Relaxed structures from a DFT study of Rh on Mo's site at the 1/2⟨111⟩ screw dislocation in Mo (Im-3m)

They can include metastable forms and reference structures, such as a clean host or a free molecule. Learned potentials proposed many of the starting structures, and made any amorphous part.

The defect in the dipole's cell (Mo692Rh), relaxed in PBEsol with the first 510 atoms held:
693
Lattice="26.8772 -24.396 1.3538 26.8772 24.396 -1.3538 0 0 8.1315" pbc="T T T"
Mo 27.551 21.079 -1.038
Mo 37.763 12.198 -0.619
Mo 18.612 9.994 -0.378
Mo 33.944 9.976 -0.445
Mo 33.944 14.419 -0.445
Mo 18.619 5.584 -0.28
Mo 22.465 7.778 -0.258
Mo 30.125 7.75 -0.296
Mo 26.304 9.98 -0.275
Mo 22.466 12.197 -0.3
Mo 30.128 12.197 -0.337
Mo 26.304 14.414 -0.275
Mo 22.464 16.616 -0.258
Mo 30.125 16.645 -0.294
Mo 30.104 3.303 -0.164
Mo 26.291 5.543 -0.197
Mo 26.291 18.851 -0.195
Mo 30.104 21.093 -0.162
Mo 18.591 1.157 -0.052
Mo 9.552 3.385 -0.087
Mo 22.445 3.35 -0.132
Mo 26.25 1.105 -0.048
Mo 26.25 23.29 -0.046
Mo 9.573 7.785 0.066
Mo 18.54 -3.298 0.217
Mo 14.756 -1.093 0.219
Mo 40.31 7.77 0.152
Mo 13.46 5.582 0.335
Mo 13.452 9.99 0.295
Mo 36.489 9.981 0.348
Mo 36.489 14.414 0.348
Mo 4.481 -1.073 0.375
Mo 50.574 -1.123 0.409
Mo 14.707 -5.544 0.492
Mo 8.275 1.167 0.533
Mo 17.328 7.789 0.514
Mo 32.672 7.75 0.537
Mo 32.672 12.197 0.495
Mo 32.671 16.646 0.538
Mo 4.43 3.369 0.609
Mo 21.183 9.991 0.593
Mo 28.854 9.975 0.601
Mo 25.027 12.197 0.622
Mo 21.183 14.403 0.593
Mo 28.854 14.42 0.602
Mo 10.887 -7.77 0.749
Mo 13.476 1.164 0.683
Mo 17.332 3.379 0.684
Mo 28.844 5.531 0.683
Mo 46.68 5.524 0.719
Mo 21.181 5.573 0.682
Mo 25.023 7.767 0.661
Mo 25.022 16.627 0.661
Mo 28.843 18.864 0.685
Mo 10.882 -3.336 0.824
Mo 28.804 1.088 0.845
Mo 24.998 3.333 0.777
Mo 8.274 5.585 0.841
Mo 24.997 21.062 0.779
Mo 24.946 -1.106 0.948
Mo 21.143 1.14 0.86
Mo 42.856 7.758 0.922
Mo 7.066 -5.528 0.996
Mo 17.288 -1.068 1.019
Mo 24.905 -18.852 1.096
Mo 24.905 -5.544 1.097
Mo 21.092 -3.304 1.065
Mo 12.16 3.405 1.129
Mo 12.16 7.783 1.13
Mo 39.037 9.986 1.128
Mo 32.578 -18.811 1.182
Mo 21.071 -16.646 1.194
Mo 28.732 -16.617 1.158
Mo 24.893 -14.415 1.175
Mo 21.069 -12.198 1.237
Mo 28.731 -12.198 1.2
Mo 24.893 -9.98 1.175
Mo 21.071 -7.75 1.196
Mo 28.732 -7.779 1.159
Mo 7.031 -1.067 1.238
Mo 17.253 -14.42 1.345
Mo 32.585 -14.402 1.279
Mo 17.252 -9.977 1.346
Mo 17.254 -5.528 1.26
Mo 35.217 7.758 1.334
Mo 16.033 9.992 1.327
Mo 35.216 12.198 1.302
Mo 35.217 16.638 1.335
Mo 13.438 -3.337 1.432
Mo 3.176 1.141 1.397
Mo 49.269 1.088 1.41
Mo 16.046 5.584 1.418
Mo 31.4 9.973 1.448
Mo 31.4 14.422 1.449
Mo 13.434 -12.198 1.52
Mo 13.433 -7.771 1.506
Mo 31.394 5.524 1.536
Mo 19.9 7.787 1.502
Mo 23.747 9.985 1.53
Mo 19.897 12.197 1.456
Mo 27.58 12.197 1.513
Mo 23.747 14.409 1.53
Mo 31.394 18.871 1.538
Mo 10.846 1.166 1.581
Mo 6.988 3.379 1.576
Mo 19.891 3.368 1.649
Mo 23.737 5.558 1.61
Mo 27.576 7.757 1.552
Mo 27.576 16.637 1.553
Mo 23.736 18.836 1.611
Mo 16.045 1.166 1.726
Mo 27.551 3.316 1.671
Mo 27.551 21.079 1.672
Mo 27.5 -23.273 1.845
Mo 9.613 -5.544 1.763
Mo 27.5 -1.123 1.845
Mo 23.697 1.122 1.766
Mo 23.645 -21.079 1.938
Mo 23.645 -3.317 1.94
Mo 19.838 -1.074 1.882
Mo 10.861 5.582 1.923
Mo 41.585 9.981 1.909
Mo 27.46 -18.837 2
Mo 27.46 -5.559 2.001
Mo 5.78 -3.297 2.04
Mo 9.564 -1.092 2.039
Mo 23.621 -16.638 2.058
Mo 31.297 -16.608 2.109
Mo 27.449 -14.409 2.081
Mo 23.616 -12.198 2.098
Mo 27.449 -9.986 2.081
Mo 23.62 -7.758 2.059
Mo 19.802 -5.525 2.075
Mo 15.989 -3.308 2.129
Mo 37.763 7.77 2.105
Mo 37.763 12.198 2.091
Mo 19.796 -14.423 2.162
Mo 31.3 -12.198 2.155
Mo 19.796 -9.974 2.163
Mo 1.927 -1.089 2.201
Mo 14.747 7.785 2.193
Mo 35.164 -14.403 2.285
Mo 15.981 -12.198 2.309
Mo 15.98 -7.759 2.277
Mo 51.823 1.105 2.303
Mo 5.729 1.157 2.31
Mo 14.768 3.384 2.347
Mo 18.612 9.994 2.332
Mo 33.944 9.976 2.265
Mo 33.944 14.419 2.266
Mo 47.969 3.303 2.419
Mo 18.619 5.584 2.431
Mo 30.125 7.75 2.415
Mo 26.304 9.98 2.436
Mo 22.466 12.197 2.411
Mo 30.128 12.197 2.373
Mo 26.304 14.414 2.436
Mo 30.125 16.645 2.417
Mo 12.16 -9.986 2.483
Mo 12.16 -5.555 2.483
Mo 12.159 -1.109 2.486
Mo 30.104 3.303 2.546
Mo 26.291 5.543 2.514
Mo 22.465 7.778 2.452
Mo 22.464 16.616 2.452
Mo 26.291 18.851 2.515
Mo 30.104 21.093 2.549
Mo 9.552 3.385 2.624
Mo 22.445 3.35 2.579
Mo 26.25 1.105 2.663
Mo 18.591 1.157 2.659
Mo 26.25 23.29 2.665
Mo 26.199 -21.062 2.832
Mo 8.331 -3.307 2.838
Mo 26.198 -3.333 2.834
Mo 22.392 -1.089 2.766
Mo 9.573 7.785 2.777
Mo 22.353 -18.865 2.926
Mo 30.016 -18.822 2.929
Mo 26.174 -16.628 2.949
Mo 26.174 -7.768 2.95
Mo 22.352 -5.531 2.928
Mo 18.54 -3.298 2.928
Mo 14.756 -1.093 2.93
Mo 40.31 7.77 2.862
Mo 22.342 -14.42 3.009
Mo 30.013 -14.404 3.018
Mo 26.17 -12.198 2.989
Mo 22.342 -9.975 3.01
Mo 30.013 -9.992 3.018
Mo 13.46 5.582 3.046
Mo 13.452 9.99 3.005
Mo 18.525 -16.647 3.072
Mo 33.869 -16.606 3.099
Mo 18.525 -12.198 3.116
Mo 18.525 -7.75 3.074
Mo 4.481 -1.073 3.086
Mo 50.574 -1.123 3.12
Mo 36.489 9.981 3.058
Mo 36.489 14.414 3.059
Mo 14.707 -5.544 3.203
Mo 8.275 1.167 3.243
Mo 17.328 7.789 3.224
Mo 32.672 7.75 3.247
Mo 32.672 12.197 3.205
Mo 32.671 16.646 3.249
Mo 37.745 -14.406 3.317
Mo 14.708 -9.982 3.263
Mo 4.43 3.369 3.32
Mo 21.183 9.991 3.303
Mo 28.854 9.975 3.312
Mo 25.027 12.197 3.332
Mo 21.183 14.403 3.303
Mo 28.854 14.42 3.313
Mo 13.476 1.164 3.394
Mo 17.332 3.379 3.394
Mo 28.844 5.531 3.393
Mo 46.68 5.524 3.429
Mo 21.181 5.573 3.393
Mo 25.023 7.767 3.371
Mo 25.022 16.627 3.372
Mo 28.844 18.864 3.396
Mo 10.887 -7.77 3.459
Mo 10.882 -3.336 3.535
Mo 24.998 3.333 3.488
Mo 24.997 21.062 3.489
Mo 21.143 1.14 3.571
Mo 28.804 1.088 3.556
Mo 8.274 5.585 3.552
Mo 42.856 7.758 3.633
Mo 28.753 -21.045 3.743
Mo 7.066 -5.528 3.707
Mo 17.288 -1.068 3.73
Mo 24.946 -1.106 3.658
Mo 24.905 -18.852 3.806
Mo 24.905 -5.544 3.808
Mo 21.092 -3.304 3.775
Mo 12.16 3.405 3.839
Mo 12.16 7.783 3.84
Mo 39.037 9.986 3.839
Mo 32.578 -18.811 3.893
Mo 21.071 -16.646 3.905
Mo 28.732 -16.617 3.869
Mo 24.893 -14.415 3.885
Mo 21.069 -12.198 3.948
Mo 28.731 -12.198 3.911
Mo 24.893 -9.98 3.886
Mo 21.071 -7.75 3.906
Mo 28.732 -7.779 3.869
Mo 7.031 -1.067 3.949
Mo 32.585 -14.402 3.989
Mo 17.254 -5.528 3.97
Mo 35.217 7.758 4.045
Mo 16.033 9.992 4.037
Mo 35.216 12.198 4.013
Mo 35.217 16.638 4.045
Mo 17.253 -14.42 4.055
Mo 17.253 -9.977 4.056
Mo 13.438 -3.337 4.143
Mo 3.176 1.141 4.108
Mo 49.269 1.088 4.12
Mo 16.046 5.584 4.129
Mo 13.434 -12.198 4.23
Mo 13.433 -7.771 4.217
Mo 31.394 5.524 4.246
Mo 19.9 7.787 4.213
Mo 23.747 9.985 4.24
Mo 31.4 9.973 4.158
Mo 19.897 12.197 4.166
Mo 27.58 12.197 4.223
Mo 23.747 14.409 4.24
Mo 31.4 14.422 4.159
Mo 31.394 18.871 4.248
Mo 10.846 1.166 4.292
Mo 6.988 3.379 4.286
Mo 23.737 5.558 4.321
Mo 27.576 7.757 4.262
Mo 27.576 16.637 4.264
Mo 23.736 18.836 4.321
Mo 16.045 1.166 4.437
Mo 27.551 3.316 4.381
Mo 19.891 3.368 4.359
Mo 27.551 21.079 4.383
Mo 9.613 -5.544 4.473
Mo 23.697 1.122 4.476
Mo 27.5 -23.273 4.556
Mo 23.645 -21.079 4.649
Mo 19.838 -1.074 4.593
Mo 27.5 -1.123 4.556
Mo 10.861 5.582 4.634
Mo 41.585 9.981 4.619
Mo 27.46 -18.837 4.71
Mo 27.46 -5.559 4.711
Mo 23.645 -3.317 4.651
Mo 9.564 -1.092 4.749
Mo 23.621 -16.638 4.768
Mo 31.297 -16.608 4.82
Mo 27.449 -14.409 4.792
Mo 23.616 -12.198 4.809
Mo 27.449 -9.986 4.792
Mo 23.62 -7.758 4.77
Mo 19.802 -5.525 4.785
Mo 5.78 -3.298 4.751
Mo 15.989 -3.308 4.839
Mo 37.763 7.77 4.815
Mo 37.763 12.198 4.802
Mo 19.796 -14.423 4.873
Mo 31.3 -12.198 4.865
Mo 19.796 -9.974 4.874
Mo 1.927 -1.089 4.911
Mo 14.747 7.785 4.903
Mo 35.164 -14.403 4.996
Mo 15.981 -12.198 5.019
Mo 15.98 -7.759 4.987
Mo 51.823 1.105 5.013
Mo 5.729 1.157 5.021
Mo 18.612 9.994 5.043
Mo 33.944 9.976 4.976
Mo 33.944 14.419 4.976
Mo 47.969 3.303 5.129
Mo 14.768 3.384 5.058
Mo 18.619 5.584 5.141
Mo 30.125 7.75 5.125
Mo 26.304 9.98 5.146
Mo 22.466 12.197 5.121
Mo 30.128 12.197 5.084
Mo 26.304 14.414 5.146
Mo 30.125 16.645 5.127
Mo 12.16 -9.986 5.193
Mo 12.16 -5.555 5.193
Mo 12.159 -1.109 5.196
Mo 26.291 5.543 5.224
Mo 22.465 7.778 5.163
Mo 22.464 16.616 5.163
Mo 26.291 18.851 5.226
Mo 30.104 3.303 5.257
Mo 9.552 3.385 5.334
Mo 22.445 3.35 5.289
Mo 30.104 21.093 5.259
Mo 26.25 1.105 5.373
Mo 18.591 1.157 5.369
Mo 26.25 23.29 5.375
Mo 26.199 -21.062 5.543
Mo 8.331 -3.307 5.549
Mo 26.198 -3.333 5.544
Mo 22.392 -1.089 5.476
Mo 9.573 7.785 5.487
Mo 22.353 -18.865 5.636
Mo 30.016 -18.822 5.64
Mo 22.352 -5.531 5.639
Mo 18.54 -3.298 5.638
Mo 14.756 -1.093 5.64
Mo 40.31 7.77 5.573
Mo 26.174 -16.628 5.66
Mo 22.342 -14.42 5.719
Mo 30.013 -14.404 5.729
Mo 26.17 -12.198 5.7
Mo 22.342 -9.975 5.72
Mo 30.013 -9.992 5.729
Mo 26.174 -7.768 5.661
Mo 13.452 9.99 5.716
Mo 18.525 -16.647 5.783
Mo 33.869 -16.606 5.809
Mo 18.525 -12.198 5.827
Mo 18.525 -7.75 5.785
Mo 4.481 -1.073 5.796
Mo 50.574 -1.123 5.83
Mo 13.46 5.582 5.756
Mo 36.489 9.981 5.769
Mo 36.489 14.414 5.769
Mo 14.707 -5.544 5.913
Mo 17.328 7.789 5.935
Mo 32.672 12.197 5.916
Mo 37.745 -14.406 6.027
Mo 14.708 -9.982 5.973
Mo 8.275 1.167 5.954
Mo 4.43 3.369 6.03
Mo 32.672 7.75 5.958
Mo 21.183 9.991 6.014
Mo 28.854 9.975 6.022
Mo 25.027 12.197 6.043
Mo 21.183 14.403 6.014
Mo 28.854 14.42 6.024
Mo 32.671 16.646 5.96
Mo 13.476 1.164 6.105
Mo 17.332 3.379 6.105
Mo 28.844 5.531 6.104
Mo 46.68 5.524 6.14
Mo 21.181 5.573 6.103
Mo 25.023 7.767 6.082
Mo 25.022 16.627 6.083
Mo 28.844 18.864 6.107
Mo 10.887 -7.77 6.17
Mo 10.882 -3.336 6.245
Mo 24.998 3.333 6.198
Mo 24.997 21.062 6.2
Mo 21.143 1.14 6.281
Mo 28.804 1.088 6.266
Mo 8.274 5.585 6.262
Mo 42.856 7.758 6.343
Mo 7.066 -5.528 6.417
Mo 17.288 -1.068 6.44
Mo 24.946 -1.106 6.369
Mo 28.753 -21.045 6.454
Mo 24.905 -18.852 6.517
Mo 24.905 -5.544 6.518
Mo 21.092 -3.304 6.486
Mo 39.037 9.986 6.549
Mo 32.578 -18.811 6.603
Mo 21.071 -16.646 6.615
Mo 28.732 -16.617 6.579
Mo 24.893 -14.415 6.596
Mo 28.731 -12.198 6.621
Mo 24.893 -9.98 6.596
Mo 21.071 -7.75 6.617
Mo 28.732 -7.779 6.58
Mo 12.16 3.405 6.55
Mo 12.16 7.783 6.551
Mo 32.585 -14.402 6.7
Mo 21.069 -12.198 6.658
Mo 17.254 -5.528 6.681
Mo 7.031 -1.067 6.659
Mo 16.033 9.992 6.748
Mo 35.216 12.198 6.724
Mo 17.253 -14.42 6.766
Mo 17.253 -9.977 6.767
Mo 3.176 1.141 6.819
Mo 49.269 1.088 6.83
Mo 16.046 5.584 6.839
Mo 35.217 7.758 6.756
Mo 35.217 16.638 6.756
Mo 13.434 -12.198 6.941
Mo 13.433 -7.771 6.927
Mo 13.438 -3.337 6.854
Mo 19.9 7.787 6.924
Mo 31.4 9.973 6.869
Mo 19.897 12.197 6.877
Mo 27.58 12.197 6.934
Mo 31.4 14.422 6.87
Mo 10.846 1.166 7.003
Mo 6.988 3.379 6.997
Mo 31.394 5.524 6.957
Mo 23.737 5.558 7.032
Mo 27.576 7.757 6.973
Mo 23.747 9.985 6.951
Mo 23.747 14.409 6.951
Mo 27.576 16.637 6.974
Mo 23.736 18.836 7.032
Mo 31.394 18.871 6.959
Mo 16.045 1.166 7.148
Mo 27.551 3.316 7.092
Mo 19.891 3.368 7.07
Mo 9.613 -5.544 7.184
Mo 23.697 1.122 7.187
Mo 27.5 -23.273 7.266
Mo 19.838 -1.074 7.304
Mo 27.5 -1.123 7.266
Mo 10.861 5.582 7.345
Mo 41.585 9.981 7.329
Mo 23.645 -21.079 7.359
Mo 27.46 -18.837 7.421
Mo 27.46 -5.559 7.421
Mo 23.645 -3.317 7.361
Mo 23.621 -16.638 7.479
Mo 31.297 -16.608 7.53
Mo 27.449 -14.409 7.502
Mo 23.616 -12.198 7.519
Mo 27.449 -9.986 7.502
Mo 23.62 -7.758 7.48
Mo 19.802 -5.525 7.496
Mo 5.78 -3.297 7.462
Mo 15.989 -3.308 7.55
Mo 9.564 -1.092 7.46
Mo 37.763 7.77 7.526
Mo 19.796 -14.423 7.583
Mo 31.3 -12.198 7.575
Mo 19.796 -9.974 7.584
Mo 1.927 -1.089 7.622
Mo 14.747 7.785 7.614
Mo 35.164 -14.403 7.705
Mo 15.981 -12.198 7.729
Mo 15.98 -7.759 7.698
Mo 51.823 1.105 7.724
Mo 5.729 1.157 7.732
Mo 47.969 3.303 7.84
Mo 14.768 3.384 7.769
Mo 12.16 -9.986 7.904
Mo 12.16 -5.555 7.904
Mo 12.159 -1.109 7.907
Mo 22.392 -1.089 8.187
Mo 26.199 -21.062 8.253
Mo 22.353 -18.865 8.346
Mo 22.352 -5.531 8.349
Mo 8.33 -3.307 8.26
Mo 26.198 -3.333 8.254
Mo 30.016 -18.822 8.35
Mo 26.174 -16.628 8.37
Mo 22.342 -14.42 8.429
Mo 30.013 -14.404 8.439
Mo 26.17 -12.198 8.41
Mo 22.342 -9.975 8.43
Mo 30.013 -9.992 8.439
Mo 26.174 -7.768 8.371
Mo 18.525 -16.647 8.493
Mo 33.869 -16.606 8.519
Mo 18.525 -12.198 8.537
Mo 18.525 -7.75 8.495
Mo 37.745 -14.406 8.737
Mo 14.708 -9.982 8.684
Mo 28.753 -21.045 9.164
Mo 14.742 12.196 -0.549
Mo 18.612 14.403 -0.376
Mo 44.131 5.527 -0.091
Mo 40.311 3.335 0.087
Mo 46.759 -3.368 0.308
Mo 42.905 -1.158 0.42
Mo 36.489 5.546 0.403
Mo 46.711 1.072 0.536
Mo 17.322 12.198 0.469
Mo 37.744 -9.996 0.604
Mo 37.722 -5.663 0.581
Mo 36.45 1.092 0.652
Mo 32.657 3.297 0.675
Mo 21.177 18.823 0.689
Mo 41.625 -7.792 0.841
Mo 42.865 3.31 0.785
Mo 32.619 -1.16 0.926
Mo 41.628 -3.362 1.045
Mo 28.757 -3.35 1.027
Mo 45.485 -5.583 1.085
Mo 39.021 1.115 1.128
Mo 39.037 5.555 1.127
Mo 32.586 -5.582 1.166
Mo 36.512 -3.403 1.198
Mo 49.318 -3.35 1.227
Mo 32.583 -9.994 1.276
Mo 45.458 -1.158 1.325
Mo 16.036 14.401 1.329
Mo 36.454 -12.201 1.45
Mo 36.443 -7.802 1.423
Mo 35.209 3.306 1.467
Mo 19.899 16.61 1.506
Mo 41.625 1.1 1.599
Mo 45.417 3.298 1.58
Mo 40.331 -9.993 1.651
Mo 40.321 -5.573 1.674
Mo 31.362 1.071 1.717
Mo 35.178 -1.171 1.826
Mo 44.201 -7.787 1.873
Mo 31.319 -3.368 1.945
Mo 41.584 5.544 1.853
Mo 31.298 -7.786 2.104
Mo 44.208 -3.379 2.07
Mo 35.157 -5.582 2.178
Mo 40.395 -1.09 2.238
Mo 48.016 -1.142 2.224
Mo 37.758 3.342 2.17
Mo 14.742 12.197 2.161
Mo 35.163 -9.991 2.283
Mo 33.942 5.528 2.347
Mo 18.613 14.402 2.334
Mo 44.161 1.072 2.398
Mo 39.036 -12.2 2.482
Mo 39.043 -7.789 2.486
Mo 39.056 -3.359 2.463
Mo 33.913 1.066 2.567
Mo 44.132 5.529 2.619
Mo 30.06 -1.141 2.74
Mo 37.715 -1.133 2.743
Mo 42.909 -5.576 2.782
Mo 40.314 3.337 2.797
Mo 30.02 -5.573 2.921
Mo 33.893 -3.377 2.884
Mo 46.757 -3.368 3.021
Mo 33.875 -12.197 3.142
Mo 33.868 -7.788 3.093
Mo 42.92 -1.157 3.136
Mo 36.489 5.544 3.113
Mo 46.712 1.071 3.247
Mo 17.322 12.198 3.179
Mo 37.743 -9.994 3.315
Mo 37.753 -5.566 3.267
Mo 36.449 1.098 3.354
Mo 32.658 3.296 3.384
Mo 21.176 18.822 3.4
Mo 41.616 -7.775 3.543
Mo 42.865 3.309 3.498
Mo 32.614 -1.157 3.635
Mo 41.636 -3.38 3.747
Mo 28.757 -3.35 3.737
Mo 45.49 -5.582 3.797
Mo 39.037 1.132 3.838
Mo 39.036 5.556 3.839
Mo 32.583 -5.581 3.876
Mo 36.438 -3.38 3.923
Mo 49.316 -3.351 3.938
Mo 32.584 -9.993 3.986
Mo 45.459 -1.157 4.04
Mo 16.034 14.404 4.037
Mo 36.457 -7.775 4.129
Mo 36.455 -12.199 4.16
Mo 35.209 3.309 4.179
Mo 19.898 16.609 4.217
Mo 41.625 1.097 4.321
Mo 45.416 3.297 4.291
Mo 40.33 -9.994 4.359
Mo 40.32 -5.566 4.404
Mo 31.362 1.072 4.428
Mo 35.154 -1.157 4.539
Mo 44.206 -7.788 4.58
Mo 41.584 5.544 4.564
Mo 31.317 -3.367 4.654
Mo 31.297 -7.785 4.815
Mo 44.18 -3.378 4.789
Mo 35.164 -5.576 4.889
Mo 40.359 -1.133 4.932
Mo 48.014 -1.142 4.935
Mo 37.76 3.337 4.881
Mo 14.743 12.195 4.871
Mo 35.161 -9.995 4.991
Mo 18.613 14.401 5.045
Mo 44.16 1.065 5.109
Mo 33.941 5.529 5.057
Mo 39.037 -12.2 5.193
Mo 39.031 -7.789 5.187
Mo 39.018 -3.359 5.204
Mo 33.912 1.072 5.277
Mo 44.132 5.528 5.329
Mo 37.679 -1.09 5.439
Mo 42.916 -5.582 5.494
Mo 30.058 -1.141 5.451
Mo 40.315 3.341 5.508
Mo 30.019 -5.572 5.632
Mo 33.865 -3.378 5.603
Mo 46.755 -3.369 5.73
Mo 33.872 -7.787 5.8
Mo 42.896 -1.172 5.849
Mo 36.49 5.544 5.824
Mo 33.875 -12.198 5.852
Mo 17.322 12.198 5.89
Mo 37.743 -9.993 6.023
Mo 37.753 -5.572 5.998
Mo 46.712 1.071 5.958
Mo 36.449 1.101 6.075
Mo 32.657 3.298 6.096
Mo 21.177 18.822 6.11
Mo 41.631 -7.803 6.25
Mo 42.864 3.306 6.209
Mo 32.616 -1.158 6.35
Mo 28.756 -3.35 6.448
Mo 45.487 -5.583 6.508
Mo 41.56 -3.404 6.473
Mo 39.053 1.114 6.548
Mo 32.588 -5.582 6.588
Mo 36.445 -3.361 6.624
Mo 49.317 -3.35 6.648
Mo 39.036 5.555 6.55
Mo 32.584 -9.992 6.696
Mo 45.455 -1.16 6.749
Mo 16.036 14.401 6.75
Mo 36.449 -7.792 6.831
Mo 36.455 -12.199 6.87
Mo 35.209 3.31 6.892
Mo 19.898 16.61 6.927
Mo 41.624 1.091 7.024
Mo 45.416 3.297 7.001
Mo 40.329 -9.996 7.07
Mo 40.352 -5.662 7.091
Mo 31.363 1.072 7.139
Mo 44.202 -7.789 7.293
Mo 35.17 -1.158 7.255
Mo 41.585 5.545 7.274
Mo 31.314 -3.368 7.367
Mo 31.299 -7.785 7.525
Mo 44.181 -3.381 7.489
Mo 35.165 -5.585 7.599
Mo 48.014 -1.142 7.645
Mo 37.763 3.336 7.591
Mo 35.161 -9.995 7.702
Mo 40.313 -1.179 7.67
Mo 44.157 1.066 7.817
Mo 33.943 5.527 7.768
Mo 39.037 -12.202 7.903
Mo 39.037 -7.802 7.902
Rh 39.033 -3.559 7.898
Mo 33.916 1.066 7.99
Mo 37.76 -1.176 8.14
Mo 42.909 -5.586 8.204
Mo 30.06 -1.141 8.162
Mo 30.019 -5.573 8.342
Mo 33.892 -3.381 8.316
Mo 33.871 -7.789 8.511
Mo 33.875 -12.198 8.563
